Relaxed structures: AgNbO3/PbHf0.5Ti0.5O3 on PbHf0.75Ge0.25O3(001)

Each layer is strained to the substrate's lattice, and an alloy is one ordered cell. In a superlattice, the layers' middles were held while the interfaces relaxed.

Bulk PbHf0.5Ti0.5O3, strained in its (001) plane, started from a⁻a⁻c⁻ tilts (PbHf0.5Ti0.5O3), relaxed in r2SCAN:
{"group": "P-1", "cell": {"a": 5.675, "b": 5.675, "c": 5.694, "alpha": 90.68, "beta": 119.61, "gamma": 119.5}, "sites": [["Hf", "1a", 0, 0, 0], ["O", "2i", 0.0012, 0.7736, 0.2866], ["O", "2i", 0.0515, 0.7426, 0.7941], ["O", "2i", 0.487, 0.7144, 0.7137], ["Pb", "2i", 0.4904, 0.2495, 0.7398], ["Ti", "1g", 0, 0.5, 0.5]]}

A superlattice of the two layers (11 Ag, 6 Hf, 11 Nb, 72 O, 13 Pb and 7 Ti atoms), relaxed in r2SCAN:
120
Lattice="5.718 0 0 0 5.718 0 -0.1243 0 47.2603" pbc="T T T"
Nb 0.016 0.21 0.061
Ti 2.877 3.105 0.054
O 4.371 4.175 0.12
O 4.207 1.303 0.168
O 2.561 2.94 1.939
Ag 0.142 2.987 1.887
Ag 2.952 5.685 1.937
O 0.318 5.685 1.957
O 4.158 1.259 3.626
O 4.527 4.076 3.661
Nb 3.153 2.822 3.808
Nb 0.284 0.039 3.942
O 1.293 1.599 4.085
O 1.654 4.503 4.13
O 3.198 2.831 5.807
Ag 0.093 2.913 5.825
O 5.357 5.695 5.802
Ag 2.927 5.708 5.88
O 1.427 1.432 7.496
O 1.432 4.291 7.496
Nb 0 0 7.741
Nb 2.859 2.859 7.741
O 4.286 1.427 7.987
O 4.291 4.286 7.987
O 0.372 0.001 9.677
O 2.487 2.86 9.677
Ag 5.688 2.858 9.677
Ag 2.889 5.717 9.677
O 4.286 1.427 11.366
O 4.291 4.286 11.366
Nb 0 0 11.612
Nb 2.859 2.859 11.612
O 1.427 1.432 11.858
O 1.432 4.291 11.858
Ag 2.829 0.001 13.548
Ag 0.03 2.86 13.548
O 3.231 2.858 13.548
O 5.346 5.717 13.548
O 1.272 1.613 15.217
O 1.575 4.45 15.274
Nb 2.617 2.893 15.44
Nb 5.466 5.698 15.511
O 4.118 1.263 15.693
O 4.451 4.149 15.732
O 0.357 0.142 17.398
Ag 2.728 0.08 17.381
O 2.584 2.83 17.396
Ag 5.585 2.754 17.41
O 4.426 4.157 19.07
O 4.113 1.251 19.181
Nb 5.483 5.689 19.276
Nb 2.637 2.93 19.378
O 1.595 4.471 19.446
O 1.286 1.625 19.626
O 5.548 5.584 21.216
O 3.158 2.879 21.27
Pb 2.69 0.234 21.404
Ag 5.612 2.879 21.431
O 1.382 1.522 23.025
O 1.547 4.336 23.172
Hf -0.055 0.074 23.263
Ti 2.825 2.981 23.278
O 4.084 1.322 23.401
O 4.309 4.159 23.499
Pb 2.826 0.233 25.248
O 2.623 2.732 25.208
Pb -0.064 3.125 25.288
O 0.202 5.64 25.324
O 4.255 1.324 27.108
O 4.351 4.243 27.074
Ti -0.052 0.09 27.282
Hf 2.83 2.928 27.281
O 1.373 1.349 27.471
O 1.344 4.279 27.467
Pb 0.003 3.058 29.245
O 5.415 5.622 29.216
Pb 2.759 0.176 29.282
O 3.09 2.779 29.329
O 1.421 1.465 31.042
O 1.424 4.256 31.042
Hf -0.048 0 31.278
Ti 2.811 2.859 31.278
O 4.198 1.462 31.514
O 4.201 4.253 31.513
O 2.507 2.86 33.216
O 0.237 0.001 33.335
Pb 5.605 2.857 33.28
Pb 2.857 5.716 33.271
O 4.261 1.394 35.038
O 4.264 4.321 35.038
Ti -0.067 0 35.274
Hf 2.792 2.859 35.274
O 1.32 1.397 35.509
O 1.323 4.324 35.509
O 5.347 5.717 37.212
Pb 2.727 0.002 37.276
Pb -0.021 2.861 37.267
O 3.077 2.858 37.331
O 1.369 1.454 39.042
O 1.39 4.24 39.077
Hf -0.089 0.051 39.262
Ti 2.8 2.919 39.262
O 4.098 1.389 39.463
O 4.208 4.185 39.469
O 2.534 2.752 41.239
Pb 2.816 0.28 41.279
Pb -0.105 3.132 41.343
O 0.102 5.633 41.346
O 4.166 1.327 43.139
O 4.277 4.263 43.157
Ti -0.082 0.123 43.282
Hf 2.751 2.968 43.304
O 1.288 1.371 43.441
O 1.252 4.303 43.461
Pb 2.783 0.301 45.341
Pb -0.104 3.207 45.317
O 5.389 5.655 45.306
O 2.944 2.742 45.363
O 1.404 4.358 47.027
O 1.224 1.501 47.09
